Relaxed structures: amorphous Y37Si33Al30 oxynitride with 15% N

A learned potential made each cell by melting and quenching, and DFT then relaxed it at 0 K.

A cell of the glass, with its volume free (Al12N9O53Si13Y15), relaxed in r2SCAN+rVV10:
102
Lattice="10.8889 0 0 0 10.8889 0 0 0 10.8889" pbc="T T T"
N 6.865 6.773 -0.001
Y 5.791 9.966 0.214
Si 4.213 4.823 0.322
Y 3.062 2.024 0.515
Y 0.061 4.584 0.5
O 9.698 6.296 0.696
O 9.226 3.104 0.827
O 7.77 9.271 0.781
Al 10.278 1.639 0.922
O 3.334 10.61 1.027
O 4.862 3.546 1.108
O 9.914 0.107 1.543
O 3.932 5.956 1.49
Al 7.293 7.721 1.501
O 0.9 2.416 1.553
Y 7.087 3.305 1.842
O 1.163 5.88 1.804
Y 10.728 7.915 1.802
O 2.316 8.107 1.803
O 5.593 0.02 2.226
Si 2.566 6.546 2.192
Si 3.991 0.092 2.482
O 5.89 8.029 2.528
O 3.466 1.619 2.741
O 7.384 5.289 2.778
O 8.574 7.55 2.768
O 7.963 1.585 3.019
Al 1.121 2.731 3.306
O 0.253 9.086 3.606
O 10.712 3.804 3.706
Y 9.748 10.833 3.692
O 2.486 3.731 3.848
Si 8.236 6.292 3.753
Y 5.21 6.368 3.792
N 2.895 6.457 3.835
O 3.712 10.113 3.78
O 6.349 3.194 4.147
Y 6.066 9.557 4.157
O 0.712 1.314 4.322
Y 2.241 8.667 4.368
Si 7.329 1.887 4.492
O 9.604 5.924 4.52
Y 4.238 2.515 4.654
O 8.248 9.696 4.724
Si 2.593 5.103 4.819
O 7.117 6.614 4.923
O 6.029 0.906 4.968
Si 10.611 4.745 5.009
O 4.884 8.046 5.171
N 8.533 1.515 5.613
O 4.064 4.718 5.551
N 1.168 5.317 5.709
Si 1.226 1.054 5.876
O 2.669 1.771 6.047
O 1.372 10.306 5.986
O 9.842 3.889 6.21
O 2.364 7.83 6.496
Al 8.333 9.529 6.467
Al 5.985 0.515 6.733
Si 9.543 2.268 6.673
Al 7.203 6.62 6.721
O 8.567 7.747 6.716
O 4.378 10.699 6.756
O 6.689 9.818 6.885
N 0.15 1.554 7.103
O 7.509 4.957 7.152
Al 1.139 6.451 7.235
Y 4.531 8.575 7.284
Al 1.583 9.212 7.32
O 10.175 6.131 7.645
N 5.793 1.981 7.834
Y 5.26 4.478 7.8
Al 9.132 4.662 7.797
O 9.486 9.647 7.819
Si 9.705 7.841 7.941
O 0.454 8.07 7.946
N 5.896 6.906 7.958
Y 3.46 1.145 8.145
O 8.904 2.793 8.107
O 3.273 3.41 8.381
O 2.693 9.73 8.527
O 2.137 5.841 8.55
Al 0.445 1.942 8.942
Si 2.123 4.319 9.105
N 0.569 3.717 9.311
Si 6.234 1.528 9.41
O 8.998 7.742 9.389
O 7.102 0.142 9.638
O 8.822 4.742 9.602
O 1.846 1.175 9.736
Si 5.646 6.873 9.69
N 4.843 5.366 9.798
Al 8.747 2.944 9.903
O 9.96 1.413 10.027
O 4.702 8.289 9.975
O 4.794 1.115 10.163
Y 9.203 9.995 10.186
O 7.044 2.638 10.32
Al 8.511 6.329 10.323
Y 2.336 9.155 10.612
O 2.655 4.272 10.786
O 0.25 9.036 10.861

A cell of the glass, with its volume free (Al11N9O50Si13Y14), relaxed in r2SCAN+rVV10:
97
Lattice="10.6672 0 0 0 10.6672 0 0 0 10.6672" pbc="T T T"
O 7.503 0.416 0.061
O 4.579 6.93 0.096
Y 6.545 2.699 0.203
O 3.871 0.904 0.282
Si 4.608 5.37 0.408
O 7.438 7.596 0.392
Al 0.481 6.279 0.495
O 10.258 10.662 0.47
Y 3.763 8.876 0.64
Al 6.916 9.31 0.677
Si 0.072 1.518 0.885
O 10.287 7.591 1.333
O 9.326 2.259 1.423
Y 2.754 2.727 1.41
Al 8.222 0.715 1.728
O 0.626 5.006 1.69
Y 8.436 6.419 1.69
Al 10.059 9.275 1.666
O 5.508 9.591 1.747
O 8.331 9.557 1.828
O 1.159 1.356 2.042
O 7.363 4.389 2.022
O 4.788 4.931 1.971
O 6.768 1.647 2.235
O 2.598 8.718 2.368
O 3.951 2.094 3.038
Si 6.094 5.051 2.958
O 6.649 6.587 3.103
Si 1.06 4.997 3.237
O 0.212 9.64 3.163
Y 5.301 0.397 3.353
O 8.946 0.802 3.425
O 2.44 5.876 3.43
O 1.545 3.477 3.534
Si 1.666 9.043 3.626
Y 7.894 2.965 3.796
O 10.38 5.461 4.061
Y 0.467 1.438 4.169
O 2.295 10.473 4.245
N 5.814 4.097 4.297
O 7.209 9.48 4.387
Si 8.21 0.036 4.707
Y 3.565 3.507 4.696
Si 2.706 6.747 4.854
N 1.494 7.937 4.896
O 7.066 1.203 5.007
O 9.703 2.831 5.045
O 7.95 5.178 5.113
Y 6.796 7.524 5.118
N 4.293 7.157 5.245
Si 9.43 5.78 5.375
O 9.143 7.38 5.377
O 4.471 0.47 5.549
Si 2.869 0.384 5.664
O 2.178 1.851 5.678
O 9.447 10.465 5.722
O 2.311 5.396 5.809
Al 6.383 4.435 6.053
Y 10.54 8.71 6.428
O 4.762 3.328 6.554
Al 9.316 3.275 6.697
O 7.524 3.207 6.792
O 2.168 10.03 6.754
Y 5.948 1.563 6.887
N 10.012 5.065 6.86
Si 4.703 7.046 6.885
Al 1.189 5.274 7.103
N 5.806 5.748 7.189
N 5.739 8.352 7.28
O 10.244 2.259 7.798
O 0.797 6.896 7.935
O 7.204 10.626 7.928
O 3.498 6.706 8.005
O 1.892 4.067 8.128
O 8.641 7.45 8.178
O 4.673 0.069 8.323
Si 5.917 9.649 8.287
O 0.169 10.088 8.33
Si 1.779 10.349 8.335
Y 4.189 4.405 8.352
Al 9.765 6.196 8.468
Al 1.128 2.565 8.635
N 2.377 1.22 8.694
Al 2.205 7.434 8.929
Y 9.016 0.673 9.014
O 5.016 2.387 9.124
Y 6.709 6.933 9.098
O 2.511 9.162 9.206
Si 3.944 1.15 9.353
O 8.3 2.82 9.688
O 5.937 9.085 9.802
O 5.886 4.851 10.135
N 9.767 5.446 10.157
N 0.535 2.602 10.371
Al 9.668 3.638 10.423
O 1.904 6.936 10.514
O 3.432 4.341 10.599

A cell of the glass, with its volume free (Al12N9O53Si13Y15), relaxed in r2SCAN+rVV10:
102
Lattice="10.9728 0 0 0 10.9728 0 0 0 10.9728" pbc="T T T"
Y 1.684 5.609 0.122
O 3.869 6.123 0.086
O 6.23 1.653 0.222
O 8.893 5.38 0.213
O 6.995 6.968 0.316
Si 3.088 0.398 0.526
Al 1.213 8.808 0.519
O 9.11 2.536 0.554
O 10.594 9.597 0.693
Y 9.387 7.767 0.754
O 0.346 4.072 0.892
Y 6.05 10.601 1.113
Al 1.278 2.615 1.206
Al 9.617 4.118 1.192
O 6.358 4.722 1.157
N 2.471 9.964 1.153
N 0.624 7.197 1.315
Y 9.832 0.465 1.509
O 4.091 0.959 1.701
Y 4.938 3.116 1.712
O 2.648 3.525 1.784
Y 5.164 6.7 1.902
O 7.78 0.014 2.385
O 0.461 1.686 2.434
O 5.22 9.087 2.49
Al 3.432 9.437 2.595
O 9.163 4.621 2.805
O 3.161 7.651 2.788
O 8.527 8.213 2.808
O 4.211 5.002 3.041
Al 1.418 7.231 2.976
Al 2.636 4.355 3.331
Al 8.472 9.812 3.522
O 1.278 5.535 3.632
O 10.164 10.378 3.668
O 5.599 2.803 3.753
O 6.181 6.598 3.831
O 8.908 2.165 3.927
O 1.002 8.451 4.111
Si 9.037 3.784 4.192
O 3.508 10.138 4.233
Y 6.939 1.392 4.553
Y 0.166 1.6 4.637
Y 8.211 6.878 4.551
Y 4.868 8.186 4.721
N 2.111 3.568 4.93
Si 10.907 9.4 4.857
O 7.781 4.49 4.998
Y 5.353 4.754 4.972
O 7.795 10.374 4.988
Si 0.825 4.744 5.105
N 10.397 3.838 5.168
O 9.794 8.357 5.506
O 3.885 6.544 5.584
Si 3.816 10.858 5.664
O 3.335 1.402 5.767
N 0.576 10.624 5.859
O 5.436 10.744 5.858
N 6.626 8.143 6.037
O 0.859 5.873 6.247
Si 2.845 2.869 6.352
Al 6.97 9.875 6.447
O 7.36 2.187 6.566
O 4.157 3.776 6.745
O 8.379 6.438 6.834
O 3.101 9.885 6.778
O 6.131 5.496 7.064
Y 2.545 6.868 7.171
Si 6.846 6.976 7.194
Si 1.461 10.044 7.19
Y 8.237 4.262 7.393
O 1.089 8.471 7.462
N 1.742 2.732 7.599
Y 10.236 7.221 7.63
Si 7.272 1.348 7.968
N 7.676 10.687 7.955
O 10.11 5.006 8.157
Al 0.601 4.031 8.389
O 5.756 1.694 8.52
O 6.821 7.629 8.63
O 1.367 10.888 8.559
Y 4.714 4.684 8.726
O 4.155 6.906 8.659
O 8.248 2.371 8.878
O 1.796 5.287 8.931
Al 1.326 1.579 9.006
O 9.494 8.413 9.344
Al 8.664 9.989 9.382
N 10.907 2.644 9.461
O 6.865 4.828 9.482
Si 5.126 1.723 10.008
Si 9.457 2.061 9.96
Si 3.74 7.491 10.114
O 4.162 0.378 10.202
O 9.407 0.438 10.17
O 4.31 3.107 10.222
O 2.192 7.948 10.182
Al 6.515 8.212 10.154
O 4.871 8.528 10.66
O 7.468 9.561 10.7
O 1.924 1.473 10.919
Si 7.266 5.347 10.953

A cell of the glass, with its volume free (Al13N10O53Si13Y15), relaxed in r2SCAN+rVV10:
104
Lattice="10.9091 0 0 0 10.9091 0 0 0 10.9091" pbc="T T T"
O 0.2 9.557 0.143
Si 1.408 10.63 0.136
Al 4.332 0.294 0.221
Y 7.666 0.757 0.32
O 5.915 2.318 0.292
O 9.872 2.051 0.36
Al 10.314 6.219 0.389
N 2.942 9.995 0.35
O 3.321 1.856 0.485
O 9.289 7.653 0.53
O 3.919 7.143 0.714
Y 2.656 5.17 0.816
O 1 6.36 0.939
Y 7.201 4.784 1.283
N 5.698 0.027 1.395
N 1.059 0.777 1.508
Al 2.937 8.571 1.458
O 9.43 5.193 1.572
Si 10.35 1.299 1.732
O 9.307 0.056 1.833
Si 2.393 1.791 1.835
O 7.789 2.655 1.919
O 1.891 3.342 2.12
Al 4.866 6.902 2.226
Y 10.452 8.954 2.26
O 6.59 6.66 2.43
O 5.769 4.043 2.745
O 1.684 8.412 2.689
O 4.31 8.537 2.725
Y 5.605 1.866 2.794
Al 5.461 9.881 2.819
O 3.306 1.351 3.082
N 10.261 2.366 3.075
N 3.773 5.727 3.121
Si 9.694 5.585 3.166
Si 8.649 2.805 3.263
O 6.942 9.2 3.431
Al 0.764 3.505 3.459
N 9.349 7.171 3.503
O 0.242 5.156 3.699
Al 7.56 7.572 3.65
O 8.693 4.366 3.886
Si 4.806 4.647 3.92
O 7.622 1.95 4.263
O 10.113 9.803 4.289
O 5.215 10.851 4.324
Y 2.823 7.405 4.476
O 4.417 3.218 4.708
O 1.196 3.232 5.123
O 5.717 5.323 5.119
Al 6.454 9.476 5.224
Y 3.389 1.097 5.362
Si 10.537 10.826 5.433
N 7.438 7.79 5.518
O 1.236 0.143 5.597
O 9.693 1.303 5.663
N 4.82 8.264 5.699
Si 8.008 1.336 5.764
Y 9.665 7.807 5.766
O 1.258 8.003 5.913
O 7.481 10.763 5.95
Y 9.999 3.785 6.126
O 2.942 5.714 6.064
Al 5.991 6.818 6.064
Al 2.177 4.166 6.25
O 9.364 5.745 6.624
N 7.803 2.65 6.83
Y 5.451 3.623 6.756
Al 1.388 9.562 6.807
O 10.344 9.902 6.799
O 5.127 1.346 6.871
O 3.132 10.105 6.85
O 3.012 2.83 6.999
Si 4.327 9.007 7.126
O 0.894 4.733 7.373
O 6.063 5.9 7.639
O 5.624 9.811 7.774
Y 1.912 6.812 7.902
Si 5.569 0.491 8.169
O 3.818 7.911 8.21
O 9.913 3.213 8.37
Y 8.187 5.744 8.438
O 1.076 8.798 8.392
Si 8.168 2.319 8.502
O 8.904 7.897 8.787
O 6.901 1.113 8.858
O 4.828 3.35 8.873
Al 0.23 4.388 8.937
O 9.26 1.059 9.015
Y 10.116 9.781 9.045
Y 2.933 2.25 9.082
O 4.43 0.569 9.355
N 7.531 3.644 9.474
O 2.838 5.57 9.516
O 1.055 0.641 9.642
Y 4.853 6.55 9.557
Al 10.679 1.968 9.73
O 10.219 5.636 9.662
O 1.097 3.233 9.885
Si 5.927 3.439 10.057
O 7.042 6.918 10.273
Si 8.189 8.074 10.287
O 7.985 9.655 10.388
O 5.428 4.814 10.867

A cell of the glass, with its volume free (Al11N9O50Si13Y14), relaxed in r2SCAN+rVV10:
97
Lattice="10.6265 0 0 0 10.6265 0 0 0 10.6265" pbc="T T T"
N 8.106 5.839 0.182
O 9.393 0.852 0.302
Si 5.696 2.629 0.597
O 5.058 10.041 0.571
O 4.427 3.624 0.971
O 1.226 3.378 1.177
O 0.38 6.235 1.166
O 5.174 6.398 1.227
O 2.211 1.068 1.337
O 9.264 3.539 1.296
O 7.85 9.581 1.335
Si 8.019 4.72 1.456
Y 2.548 7.485 1.728
O 0.919 8.907 1.739
Y 6.123 8.301 1.849
O 5.965 1.722 1.947
Al 0.066 4.666 1.93
Y 9.513 7.846 2.09
Al 4.746 4.922 2.169
Si 1.45 2.168 2.29
O 2.984 5.505 2.292
Y 4.098 0.467 2.37
O 6.652 4.487 2.366
Y 8.762 0.596 2.526
O 9.016 5.402 2.711
N 4.194 8.937 2.825
O 0.087 1.605 2.93
O 7.407 7.355 3.256
O 2.539 2.63 3.421
O 0.725 4.439 3.562
Al 2.583 4.503 3.635
O 9.214 9.42 3.74
O 4.471 4.206 3.78
O 8.209 1.926 4.036
Y 6.272 2.937 4.029
Al 8.1 6.05 4.159
Si 3.649 8.922 4.424
O 2.339 9.946 4.4
O 4.739 1.32 4.572
O 3.209 7.342 4.628
Y 10.05 2.955 4.681
O 7.76 4.51 5.054
N 9.426 6.989 5.075
Si 9.05 8.678 5.178
O 2.594 4.945 5.426
O 1.125 1.649 5.593
Al 1.217 10.526 5.585
N 4.714 9.419 5.656
Y 3.032 2.764 5.799
Si 5.03 0.394 5.9
Si 2.783 6.503 5.97
O 10.278 9.582 6.022
O 7.781 9.031 6.113
O 6.434 6.288 6.215
O 1.248 7.081 6.216
O 5.611 3.594 6.327
Si 6.789 4.759 6.413
Si 10.38 6.493 6.377
O 6.429 0.843 6.611
O 9.225 2.35 6.577
O 10.569 4.854 6.737
O 3.964 1.167 7.025
O 1.789 9.909 7.145
Y 8.485 0.22 7.172
Y 5.589 7.975 7.182
N 3.612 6.862 7.361
O 9.916 7.371 7.692
Al 0.326 8.961 7.77
Si 8.899 3.185 7.907
O 2.08 3.349 7.944
N 7.623 4.341 7.863
Si 0.763 4.275 8.148
Al 3.076 10.622 8.094
Y 6.029 2.337 8.203
O 4.537 9.781 8.545
O 8.212 1.897 8.729
Al 2.459 6.991 8.743
O 9.861 10.083 8.692
O 1.286 5.624 8.9
N 10.094 3.6 9.055
O 1.341 8.325 9.146
O 7.064 10.227 9.272
O 2.228 0.743 9.398
O 5.39 5.268 9.4
Al 7.095 4.897 9.611
N 5.911 7.894 9.712
Y 10.008 6.559 9.821
Si 5.602 9.554 9.765
O 4.841 1.907 9.961
Y 2.711 2.686 10.169
Si 4.971 6.608 10.215
O 3.348 6.921 10.258
Al 8.533 9.919 10.272
Al 8.934 2.532 10.395
N 7.117 3.267 10.561
O 9.597 8.52 10.593
Y 0.799 10.114 10.585

A cell of the glass, with its volume free (Al12N9O53Si13Y15), relaxed in r2SCAN+rVV10:
102
Lattice="10.9166 0 0 0 10.9166 0 0 0 10.9166" pbc="T T T"
Y 10.604 8.678 0.165
O 7.847 3.717 0.34
O 10.2 4.826 0.366
N 1.448 6.811 0.406
Si 0.884 5.159 0.488
N 1.293 10.628 0.492
Al 9.469 3.212 0.624
Y 7.965 6.126 0.709
Y 5.147 8.666 0.671
O 3.152 2.544 0.928
O 5.695 5.444 0.951
Si 0.057 0.691 1.096
O 5.766 2.03 1.301
Si 5.065 0.579 1.373
O 9.788 10.561 1.546
O 3.041 8.702 1.744
O 6.167 10.332 1.742
O 1.315 4.502 1.919
O 6.687 7.753 1.862
Si 2.233 7.24 1.969
O 9.471 7.737 1.961
Al 2.303 10.373 2.008
Al 2.14 2.913 2.247
N 0.695 1.757 2.259
O 9.201 2.737 2.324
O 3.82 0.277 2.418
O 3.367 6.26 2.577
Y 7.999 9.587 2.6
Y 6.932 3.024 2.841
O 7.703 5.21 2.85
N 1.043 7.31 3.137
Y 5.473 6.198 3.157
Si 10.428 2.311 3.327
Si 10.347 7.619 3.328
O 1.574 10.227 3.631
O 7.182 1.151 3.694
O 2.674 3.324 3.834
O 9.763 6.275 4.117
O 9.96 9.011 4.09
O 5.39 4.151 4.211
Y 1.294 5.269 4.199
O 10.753 3.57 4.299
Si 8.313 5.57 4.31
O 10.051 1.095 4.367
O 5.08 8.038 4.44
Al 10.913 10.444 4.406
Y 3.51 9.508 4.663
O 7.352 9.556 4.717
O 7.189 6.578 4.939
Al 3.932 3.577 4.992
Al 6.831 0.274 5.11
O 8.268 4.276 5.285
Al 6.553 8.17 5.398
O 5.086 0.058 5.51
O 2.986 4.901 5.87
O 2.863 7.958 6.043
O 0.509 6.584 6.109
Y 9.665 2.815 6.201
O 0.199 10.397 6.175
O 4.084 2.404 6.323
O 7.598 1.001 6.476
O 0.908 2.196 6.523
N 2.685 10.901 6.586
Si 4.155 0.81 6.651
Al 3.338 6.425 6.722
Si 1.175 0.644 6.86
Y 6.946 5.15 7.132
O 6.78 8.298 7.136
O 8.831 6.321 7.2
O 4.989 6.449 7.202
Y 1.201 8.559 7.234
Si 10.438 6.093 7.311
O 10.713 4.486 7.496
Y 1.917 3.843 7.741
Si 7.65 1.624 7.977
N 7.15 3.221 8.045
O 4.728 0.304 8.118
O 9.327 1.665 8.119
O 2.4 6.153 8.207
Al 5.726 7.569 8.376
O 0.787 0.478 8.454
O 10.745 7.275 8.457
Y 8.604 8.238 8.503
O 2.81 2.296 9.01
Al 10.133 0.65 9.247
O 2.239 8.774 9.179
N 7.076 0.759 9.328
N 6.545 6.237 9.406
O 5.837 9.072 9.387
O 9.791 9.883 9.377
Si 5.701 10.746 9.375
Y 2.656 0.084 9.571
Al 2.431 7.1 9.71
O 4.483 4.307 9.875
Y 6.296 2.872 10.127
O 1.643 4.381 10.172
Si 5.225 5.716 10.338
O 4.133 6.977 10.261
Al 3.062 3.343 10.371
O 8.815 7.679 10.455
N 4.642 0.016 10.718
O 10.227 1.674 10.794
